Relaxed structures: P-3m1 MgI2(0001) on P-3m1 MgCl2(0001)

3 cells of MgI2(0001) on 4 of MgCl2(0001), with [01-10] along [11-20]; the film is strained by +0.4% and +0.4% in the plane and +0.0% along its normal. The learned potential PET-MAD placed the film on the substrate, for up to three pairs of terminations. DFT then relaxed up to 6 Å on each side of the interface, with the rest of the substrate held and the rest of the film rigid, and the same atoms of each slab alone.

The interface (32 Cl, 18 I and 25 Mg atoms), relaxed in r2SCAN+rVV10:
75
Lattice="7.2295 0 0 -3.6148 6.261 0 0 0 56" pbc="T T F"
Cl 1.804 1.04 7.604
Cl 5.419 1.04 7.604
Cl -0.004 4.17 7.604
Cl 3.611 4.17 7.604
Mg 1.801 3.126 8.982
Mg 5.416 3.126 8.982
Mg -0.007 6.256 8.982
Mg 3.608 6.256 8.982
Cl -0.005 2.082 10.347
Cl 3.61 2.082 10.347
Cl -1.812 5.213 10.347
Cl 1.802 5.213 10.347
Cl 1.807 1.044 13.44
Cl 5.422 1.044 13.44
Cl 0 4.174 13.44
Cl 3.615 4.174 13.44
Mg 0 0 14.806
Mg 3.615 0 14.806
Mg -1.807 3.13 14.806
Mg 1.807 3.13 14.806
Cl 0 2.087 16.172
Cl 3.615 2.087 16.172
Cl -1.807 5.218 16.172
Cl 1.807 5.218 16.172
Cl 1.807 1.044 19.285
Cl 5.422 1.044 19.285
Cl 0 4.174 19.285
Cl 3.615 4.174 19.285
Mg 0 0 20.651
Mg 3.615 0 20.651
Mg -1.807 3.13 20.651
Mg 1.807 3.13 20.651
Cl 0 2.087 22.017
Cl 3.615 2.087 22.017
Cl -1.807 5.218 22.017
Cl 1.807 5.218 22.017
Cl 1.82 1.049 25.093
Cl 5.429 1.048 25.093
Cl 0.009 4.176 25.095
Cl 3.627 4.173 25.093
Mg 0.01 0.004 26.457
Mg 3.63 0.005 26.466
Mg -1.801 3.137 26.469
Mg 1.817 3.127 26.467
Cl -0.004 2.088 27.834
Cl 3.627 2.089 27.85
Cl -1.793 5.237 27.83
Cl 1.826 5.207 27.825
I 1.366 2.006 31.429
I -2.257 4.084 31.433
I 1.355 6.192 31.436
Mg -1.052 2.007 33.098
Mg 2.565 4.091 33.091
Mg -1.05 6.183 33.094
I 3.767 2.008 34.76
I 0.156 4.094 34.75
I -3.459 6.18 34.75
I 1.364 2.007 38.286
I -2.251 4.094 38.286
I 1.364 6.181 38.286
Mg -1.046 2.008 39.947
Mg 2.569 4.095 39.947
Mg -1.046 6.182 39.947
I 3.774 2.007 41.607
I 0.159 4.094 41.607
I -3.456 6.181 41.607
I 1.36 2 45.126
I -2.255 4.087 45.126
I 1.36 6.174 45.126
Mg -1.05 2.001 46.78
Mg 2.565 4.088 46.78
Mg -1.05 6.175 46.78
I 3.771 2 48.427
I 0.157 4.087 48.427
I -3.458 6.174 48.427

The strained slab of P-3m1 MgI2(0001) alone (18 I and 9 Mg atoms), relaxed in r2SCAN+rVV10:
27
Lattice="7.2295 0 0 -3.6148 6.261 0 0 0 30.24" pbc="T T F"
I 1.363 2.006 6.642
I -2.252 4.093 6.642
I 1.363 6.18 6.642
Mg -1.046 2.007 8.294
Mg 2.569 4.094 8.294
Mg -1.046 6.181 8.294
I 3.774 2.005 9.951
I 0.159 4.092 9.951
I -3.456 6.179 9.951
I 1.364 2.007 13.457
I -2.251 4.094 13.457
I 1.364 6.181 13.457
Mg -1.045 2.008 15.117
Mg 2.57 4.095 15.117
Mg -1.045 6.182 15.117
I 3.774 2.007 16.778
I 0.16 4.094 16.778
I -3.455 6.181 16.778
I 1.36 2 20.297
I -2.254 4.087 20.297
I 1.36 6.174 20.297
Mg -1.049 2.001 21.951
Mg 2.566 4.088 21.951
Mg -1.049 6.175 21.951
I 3.772 2 23.598
I 0.157 4.087 23.598
I -3.458 6.174 23.598
